Relaxed structures: Cmcm V2B3(010) on P63/mmc Ta2AlC(0001)

7 cells of V2B3(010) on 8 of Ta2AlC(0001), with [001] along [11-20]; the film is strained by +3.4% and +0.5% in the plane and −0.4% along its normal. The learned potential PET-MAD placed the film on the substrate, for up to three pairs of terminations. DFT then relaxed up to 6 Å on each side of the interface, with the rest of the substrate held and the rest of the film rigid, and the same atoms of each slab alone.

The interface (16 Al, 84 B, 16 C, 32 Ta and 56 V atoms), relaxed in r2SCAN+rVV10:
204
Lattice="3.0678 0 0 0 21.2547 0 0 0 44.8" pbc="T T F"
Al 0 1.766 7.233
Al 1.534 4.423 7.233
Al 0 7.08 7.233
Al 1.534 9.736 7.233
Al 0 12.393 7.233
Al 1.534 15.05 7.233
Al 0 17.707 7.233
Al 1.534 20.364 7.233
Ta 1.532 0.887 9.459
Ta 3.066 3.543 9.459
Ta 1.532 6.2 9.459
Ta 3.066 8.857 9.459
Ta 1.532 11.514 9.459
Ta 3.066 14.171 9.459
Ta 1.532 16.828 9.459
Ta 3.066 19.484 9.459
C 0.001 0 10.711
C 1.535 2.657 10.711
C 0.001 5.314 10.711
C 1.535 7.97 10.711
C 0.001 10.627 10.711
C 1.535 13.284 10.711
C 0.001 15.941 10.711
C 1.535 18.598 10.711
Ta 0 1.771 11.979
Ta 1.534 4.428 11.979
Ta 0 7.085 11.979
Ta 1.534 9.742 11.979
Ta 0 12.399 11.979
Ta 1.534 15.055 11.979
Ta 0 17.712 11.979
Ta 1.534 20.369 11.979
Al 1.534 0.886 14.198
Al 0 3.542 14.198
Al 1.534 6.199 14.198
Al 0 8.856 14.198
Al 1.534 11.513 14.198
Al 0 14.17 14.198
Al 1.534 16.827 14.198
Al 0 19.483 14.198
Ta 0.011 7.086 16.319
Ta 1.523 9.755 16.321
Ta 1.538 4.436 16.418
Ta 0.004 12.402 16.404
Ta 0.005 1.798 16.497
Ta 1.527 15.039 16.481
Ta 0.002 17.704 16.514
Ta 1.532 20.382 16.523
C 1.554 7.996 17.503
C 3.059 5.374 17.618
C 3.039 10.594 17.566
C 1.565 2.727 17.739
C 1.561 13.205 17.692
C 3.035 0.029 17.784
C 3.031 15.862 17.765
C 1.566 18.569 17.789
Ta 1.511 6.326 18.824
Ta 0.02 8.826 18.781
Ta 1.485 11.364 18.859
Ta 0.088 3.703 19.008
Ta 0.063 13.985 19.012
Ta 1.442 0.972 19.056
Ta 1.452 16.694 19.059
Ta 0.085 19.458 19.071
V 2.297 5.646 21.142
V 2.14 8.854 21.123
V 2.29 2.622 21.19
V 2.321 12.02 21.16
V 2.249 15.026 21.197
V 2.294 17.978 21.203
V 2.261 20.918 21.2
B 0.71 7.257 21.713
B 0.721 10.428 21.722
B 0.739 1.149 21.8
B 0.751 4.152 21.761
B 0.744 13.504 21.777
B 0.736 16.493 21.809
B 0.747 19.448 21.806
B 2.253 7.27 22.637
B 2.276 1.18 22.743
B 2.277 4.191 22.706
B 2.26 10.41 22.65
B 2.272 13.475 22.719
B 2.274 16.481 22.75
B 2.276 19.457 22.751
V 0.73 8.835 23.536
V 0.742 2.715 23.605
V 0.734 5.762 23.568
V 0.734 11.909 23.576
V 0.742 14.946 23.61
V 0.738 17.955 23.624
V 0.74 20.954 23.623
B 2.273 4.257 24.435
B 2.264 7.304 24.4
B 2.266 10.362 24.407
B 2.272 13.409 24.444
B 2.269 1.22 24.46
B 2.268 16.441 24.464
B 2.276 19.457 24.467
B 0.737 1.23 25.302
B 0.738 4.27 25.286
B 0.732 7.312 25.265
B 0.733 10.35 25.268
B 0.737 13.393 25.291
B 0.736 16.43 25.304
B 0.739 19.457 25.306
V 2.269 2.759 26.15
V 2.269 5.795 26.15
V 2.269 8.832 26.15
V 2.269 11.868 26.15
V 2.269 14.904 26.15
V 2.269 17.941 26.15
V 2.269 20.977 26.15
B 0.736 1.241 27.01
B 0.736 4.277 27.01
B 0.736 7.314 27.01
B 0.736 10.35 27.01
B 0.736 13.386 27.01
B 0.736 16.423 27.01
B 0.736 19.459 27.01
B 2.27 1.241 27.944
B 2.27 4.277 27.944
B 2.27 7.314 27.944
B 2.27 10.35 27.944
B 2.27 13.386 27.944
B 2.27 16.423 27.944
B 2.27 19.459 27.944
V 0.736 2.759 28.601
V 0.736 5.795 28.601
V 0.736 8.832 28.601
V 0.736 11.868 28.601
V 0.736 14.905 28.601
V 0.736 17.941 28.601
V 0.736 20.977 28.601
V 2.27 1.241 30.243
V 2.27 4.277 30.243
V 2.27 7.313 30.243
V 2.27 10.35 30.243
V 2.27 13.386 30.243
V 2.27 16.423 30.243
V 2.27 19.459 30.243
B 0.736 2.759 30.901
B 0.736 5.795 30.901
B 0.736 8.832 30.901
B 0.736 11.868 30.901
B 0.736 14.905 30.901
B 0.736 17.941 30.901
B 0.736 20.977 30.901
B 2.269 2.759 31.834
B 2.269 5.795 31.834
B 2.269 8.832 31.834
B 2.269 11.868 31.834
B 2.269 14.904 31.834
B 2.269 17.941 31.834
B 2.269 20.977 31.834
V 0.735 1.24 32.695
V 0.735 4.277 32.695
V 0.735 7.313 32.695
V 0.735 10.35 32.695
V 0.735 13.386 32.695
V 0.735 16.422 32.695
V 0.735 19.459 32.695
B 2.269 2.759 33.558
B 2.269 5.795 33.558
B 2.269 8.832 33.558
B 2.269 11.868 33.558
B 2.269 14.904 33.558
B 2.269 17.941 33.558
B 2.269 20.977 33.558
B 0.736 2.758 34.398
B 0.736 5.794 34.398
B 0.736 8.831 34.398
B 0.736 11.867 34.398
B 0.736 14.903 34.398
B 0.736 17.94 34.398
B 0.736 20.976 34.398
V 2.269 1.241 35.233
V 2.269 4.277 35.233
V 2.269 7.314 35.233
V 2.269 10.35 35.233
V 2.269 13.386 35.233
V 2.269 16.423 35.233
V 2.269 19.459 35.233
B 0.737 2.758 36.128
B 0.737 5.795 36.128
B 0.737 8.831 36.128
B 0.737 11.868 36.128
B 0.737 14.904 36.128
B 0.737 17.94 36.128
B 0.737 20.977 36.128
B 2.273 2.754 37.085
B 2.273 5.79 37.085
B 2.273 8.827 37.085
B 2.273 11.863 37.085
B 2.273 14.9 37.085
B 2.273 17.936 37.085
B 2.273 20.972 37.085
V 0.738 1.24 37.591
V 0.738 4.276 37.591
V 0.738 7.312 37.591
V 0.738 10.349 37.591
V 0.738 13.385 37.591
V 0.738 16.421 37.591
V 0.738 19.458 37.591

The strained slab of Cmcm V2B3(010) alone (84 B and 56 V atoms), relaxed in r2SCAN+rVV10:
140
Lattice="3.0678 0 0 0 21.2547 0 0 0 30.24" pbc="T T F"
V 2.274 2.753 6.903
V 2.274 5.789 6.903
V 2.274 8.826 6.903
V 2.274 11.862 6.903
V 2.274 14.898 6.903
V 2.274 17.935 6.903
V 2.274 20.971 6.903
B 0.74 1.235 7.468
B 0.74 4.271 7.468
B 0.74 7.307 7.468
B 0.74 10.344 7.468
B 0.74 13.38 7.468
B 0.74 16.417 7.468
B 0.74 19.453 7.468
B 2.273 1.235 8.39
B 2.273 4.271 8.39
B 2.273 7.307 8.39
B 2.273 10.344 8.39
B 2.273 13.38 8.39
B 2.273 16.416 8.39
B 2.273 19.453 8.39
V 0.739 2.753 9.291
V 0.739 5.789 9.291
V 0.739 8.826 9.291
V 0.739 11.862 9.291
V 0.739 14.898 9.291
V 0.739 17.935 9.291
V 0.739 20.971 9.291
B 2.273 1.235 10.137
B 2.273 4.271 10.137
B 2.273 7.307 10.137
B 2.273 10.344 10.137
B 2.273 13.38 10.137
B 2.273 16.417 10.137
B 2.273 19.453 10.137
B 0.739 1.235 10.983
B 0.739 4.271 10.983
B 0.739 7.307 10.983
B 0.739 10.344 10.983
B 0.739 13.38 10.983
B 0.739 16.417 10.983
B 0.739 19.453 10.983
V 2.273 2.753 11.846
V 2.273 5.789 11.846
V 2.273 8.826 11.846
V 2.273 11.862 11.846
V 2.273 14.898 11.846
V 2.273 17.935 11.846
V 2.273 20.971 11.846
B 0.739 1.235 12.706
B 0.739 4.271 12.706
B 0.739 7.308 12.706
B 0.739 10.344 12.706
B 0.739 13.38 12.706
B 0.739 16.417 12.706
B 0.739 19.453 12.706
B 2.274 1.235 13.64
B 2.274 4.271 13.64
B 2.274 7.308 13.64
B 2.274 10.344 13.64
B 2.274 13.38 13.64
B 2.274 16.417 13.64
B 2.274 19.453 13.64
V 0.74 2.753 14.296
V 0.74 5.789 14.296
V 0.74 8.826 14.296
V 0.74 11.862 14.296
V 0.74 14.898 14.296
V 0.74 17.935 14.296
V 0.74 20.971 14.296
V 2.274 1.235 15.938
V 2.274 4.271 15.938
V 2.274 7.307 15.938
V 2.274 10.344 15.938
V 2.274 13.38 15.938
V 2.274 16.417 15.938
V 2.274 19.453 15.938
B 0.74 2.753 16.596
B 0.74 5.789 16.596
B 0.74 8.826 16.596
B 0.74 11.862 16.596
B 0.74 14.898 16.596
B 0.74 17.935 16.596
B 0.74 20.971 16.596
B 2.273 2.753 17.53
B 2.273 5.789 17.53
B 2.273 8.826 17.53
B 2.273 11.862 17.53
B 2.273 14.898 17.53
B 2.273 17.935 17.53
B 2.273 20.971 17.53
V 0.739 1.234 18.39
V 0.739 4.271 18.39
V 0.739 7.307 18.39
V 0.739 10.344 18.39
V 0.739 13.38 18.39
V 0.739 16.416 18.39
V 0.739 19.453 18.39
B 2.273 2.753 19.254
B 2.273 5.789 19.254
B 2.273 8.826 19.254
B 2.273 11.862 19.254
B 2.273 14.898 19.254
B 2.273 17.935 19.254
B 2.273 20.971 19.254
B 0.739 2.752 20.093
B 0.739 5.788 20.093
B 0.739 8.825 20.093
B 0.739 11.861 20.093
B 0.739 14.898 20.093
B 0.739 17.934 20.093
B 0.739 20.97 20.093
V 2.273 1.235 20.928
V 2.273 4.271 20.928
V 2.273 7.308 20.928
V 2.273 10.344 20.928
V 2.273 13.38 20.928
V 2.273 16.417 20.928
V 2.273 19.453 20.928
B 0.741 2.752 21.823
B 0.741 5.789 21.823
B 0.741 8.825 21.823
B 0.741 11.862 21.823
B 0.741 14.898 21.823
B 0.741 17.934 21.823
B 0.741 20.971 21.823
B 2.277 2.748 22.78
B 2.277 5.785 22.78
B 2.277 8.821 22.78
B 2.277 11.857 22.78
B 2.277 14.894 22.78
B 2.277 17.93 22.78
B 2.277 20.966 22.78
V 0.742 1.234 23.286
V 0.742 4.27 23.286
V 0.742 7.306 23.286
V 0.742 10.343 23.286
V 0.742 13.379 23.286
V 0.742 16.415 23.286
V 0.742 19.452 23.286

The interface (16 Al, 84 B, 16 C, 32 Ta and 56 V atoms), relaxed in r2SCAN+rVV10:
204
Lattice="3.0678 0 0 0 21.2547 0 0 0 43.2" pbc="T T F"
Ta 0.004 1.773 6.595
Ta 1.538 4.43 6.595
Ta 0.004 7.086 6.595
Ta 1.538 9.743 6.595
Ta 0.004 12.4 6.595
Ta 1.538 15.057 6.595
Ta 0.004 17.714 6.595
Ta 1.538 20.371 6.595
C 0.005 0 7.877
C 1.539 2.657 7.877
C 0.005 5.314 7.877
C 1.539 7.971 7.877
C 0.005 10.628 7.877
C 1.539 13.285 7.877
C 0.005 15.941 7.877
C 1.539 18.598 7.877
Ta 1.538 0.886 9.137
Ta 0.004 3.543 9.137
Ta 1.538 6.2 9.137
Ta 0.004 8.857 9.137
Ta 1.538 11.514 9.137
Ta 0.004 14.17 9.137
Ta 1.538 16.827 9.137
Ta 0.004 19.484 9.137
Al 0 1.771 11.345
Al 1.534 4.428 11.345
Al 0 7.085 11.345
Al 1.534 9.742 11.345
Al 0 12.399 11.345
Al 1.534 15.055 11.345
Al 0 17.712 11.345
Al 1.534 20.369 11.345
Ta 0.001 3.538 13.435
Ta 1.535 0.832 13.486
Ta 1.535 6.233 13.488
Ta 0.001 8.896 13.594
Ta 0.001 19.435 13.595
Ta 1.535 11.52 13.692
Ta 0.001 14.167 13.717
Ta 1.535 16.787 13.681
C 1.535 2.638 14.639
C 0.001 5.304 14.684
C 1.535 7.999 14.822
C 0.001 21.238 14.755
C 0.001 10.597 14.943
C 1.535 18.613 14.884
C 1.535 13.313 15.018
C 0.001 15.962 14.993
Ta 0.001 1.797 15.874
Ta 1.535 4.382 15.873
Ta 0.001 7.042 15.957
Ta 1.534 20.446 16.066
Ta 0.001 12.375 16.19
Ta 0.001 17.825 16.151
Ta 1.535 9.698 16.25
Ta 1.535 15.139 16.324
Al 1.536 5.889 18.014
Al 1.535 1.288 18.108
Al 0 3.472 18.095
Al 3.067 19.908 18.479
Al 3.067 8.004 18.581
Al 3.066 10.777 18.553
Al 3.066 13.889 18.556
Al 3.066 16.631 18.572
V 1.533 3.217 20.243
V 1.532 12.327 20.243
V 1.532 18.312 20.202
V 1.532 0.078 20.292
V 1.532 9.347 20.267
V 1.532 15.302 20.255
V 1.532 6.338 20.387
B 3.066 1.656 20.873
B 3.066 4.764 20.915
B 3.066 7.814 20.936
B 3.066 10.834 20.898
B 3.066 13.811 20.892
B 3.066 16.828 20.881
B 3.066 19.837 20.857
B 1.532 1.658 21.781
B 1.532 4.733 21.813
B 1.532 7.828 21.849
B 1.532 10.839 21.813
B 1.532 13.812 21.807
B 1.532 16.845 21.79
B 1.532 19.831 21.784
V 3.066 0.141 22.675
V 3.066 3.193 22.675
V 3.066 6.258 22.74
V 3.066 9.323 22.704
V 3.066 12.323 22.695
V 3.066 15.336 22.675
V 3.066 18.351 22.68
B 1.532 1.674 23.529
B 1.532 4.714 23.547
B 1.532 10.814 23.547
B 1.532 13.832 23.542
B 1.532 16.856 23.532
B 1.532 19.879 23.527
B 1.532 7.783 23.563
B 3.066 1.678 24.381
B 3.066 4.712 24.394
B 3.066 7.775 24.401
B 3.066 10.807 24.395
B 3.066 13.832 24.39
B 3.066 16.859 24.385
B 3.066 19.89 24.383
V 1.532 0.166 25.25
V 1.532 3.203 25.25
V 1.532 6.239 25.25
V 1.532 9.275 25.25
V 1.532 12.312 25.25
V 1.532 15.348 25.25
V 1.532 18.385 25.25
B 3.066 1.685 26.11
B 3.066 4.721 26.11
B 3.066 7.757 26.11
B 3.066 10.794 26.11
B 3.066 13.83 26.11
B 3.066 16.867 26.11
B 3.066 19.903 26.11
B 1.532 1.685 27.044
B 1.532 4.721 27.044
B 1.532 7.758 27.044
B 1.532 10.794 27.044
B 1.532 13.83 27.044
B 1.532 16.867 27.044
B 1.532 19.903 27.044
V 3.066 0.166 27.701
V 3.066 3.203 27.701
V 3.066 6.239 27.701
V 3.066 9.276 27.701
V 3.066 12.312 27.701
V 3.066 15.348 27.701
V 3.066 18.385 27.701
V 1.532 1.685 29.343
V 1.532 4.721 29.343
V 1.532 7.757 29.343
V 1.532 10.794 29.343
V 1.532 13.83 29.343
V 1.532 16.867 29.343
V 1.532 19.903 29.343
B 3.066 0.166 30.001
B 3.066 3.203 30.001
B 3.066 6.239 30.001
B 3.066 9.276 30.001
B 3.066 12.312 30.001
B 3.066 15.348 30.001
B 3.066 18.385 30.001
B 1.532 0.166 30.934
B 1.532 3.203 30.934
B 1.532 6.239 30.934
B 1.532 9.276 30.934
B 1.532 12.312 30.934
B 1.532 15.348 30.934
B 1.532 18.385 30.934
V 3.066 1.684 31.795
V 3.066 4.721 31.795
V 3.066 7.757 31.795
V 3.066 10.794 31.795
V 3.066 13.83 31.795
V 3.066 16.866 31.795
V 3.066 19.903 31.795
B 1.532 0.166 32.658
B 1.532 3.203 32.658
B 1.532 6.239 32.658
B 1.532 9.275 32.658
B 1.532 12.312 32.658
B 1.532 15.348 32.658
B 1.532 18.385 32.658
B 3.066 0.165 33.498
B 3.066 3.202 33.498
B 3.066 6.238 33.498
B 3.066 9.275 33.498
B 3.066 12.311 33.498
B 3.066 15.347 33.498
B 3.066 18.384 33.498
V 1.532 1.685 34.333
V 1.532 4.721 34.333
V 1.532 7.757 34.333
V 1.532 10.794 34.333
V 1.532 13.83 34.333
V 1.532 16.867 34.333
V 1.532 19.903 34.333
B 3.067 0.166 35.228
B 3.067 3.202 35.228
B 3.067 6.239 35.228
B 3.067 9.275 35.228
B 3.067 12.311 35.228
B 3.067 15.348 35.228
B 3.067 18.384 35.228
B 1.536 0.162 36.185
B 1.536 3.198 36.185
B 1.536 6.234 36.185
B 1.536 9.271 36.185
B 1.536 12.307 36.185
B 1.536 15.344 36.185
B 1.536 18.38 36.185
V 0 1.683 36.691
V 0 4.72 36.691
V 0 7.756 36.691
V 0 10.792 36.691
V 0 13.829 36.691
V 0 16.865 36.691
V 0 19.902 36.691
